Relaxed structures from a DFT study of a free-standing 1.51 nm thick (0001) film of Os (P63/mmc); 7 atomic layers

They can include metastable forms, forms that only their symmetry keeps from distorting, and reference structures, such as a clean host or a free molecule. Many lattices were held, and may come from another functional.

A film (7 Os atoms), relaxed in PBEsol:
7
Lattice="2.7405 0 0 1.3703 2.3734 0 0 0 28" pbc="T T F"
Os 1.37 0.791 7.61
Os 2.741 1.582 9.686
Os 1.37 0.791 11.833
Os 2.741 1.582 14
Os 1.37 0.791 16.167
Os 2.741 1.582 18.314
Os 1.37 0.791 20.39

A film (7 Os atoms), relaxed in r2SCAN:
7
Lattice="2.7405 0 0 1.3703 2.3734 0 0 0 28" pbc="T T F"
Os 1.37 0.791 7.589
Os 2.741 1.582 9.671
Os 1.37 0.791 11.827
Os 2.741 1.582 14
Os 1.37 0.791 16.173
Os 2.741 1.582 18.329
Os 1.37 0.791 20.411
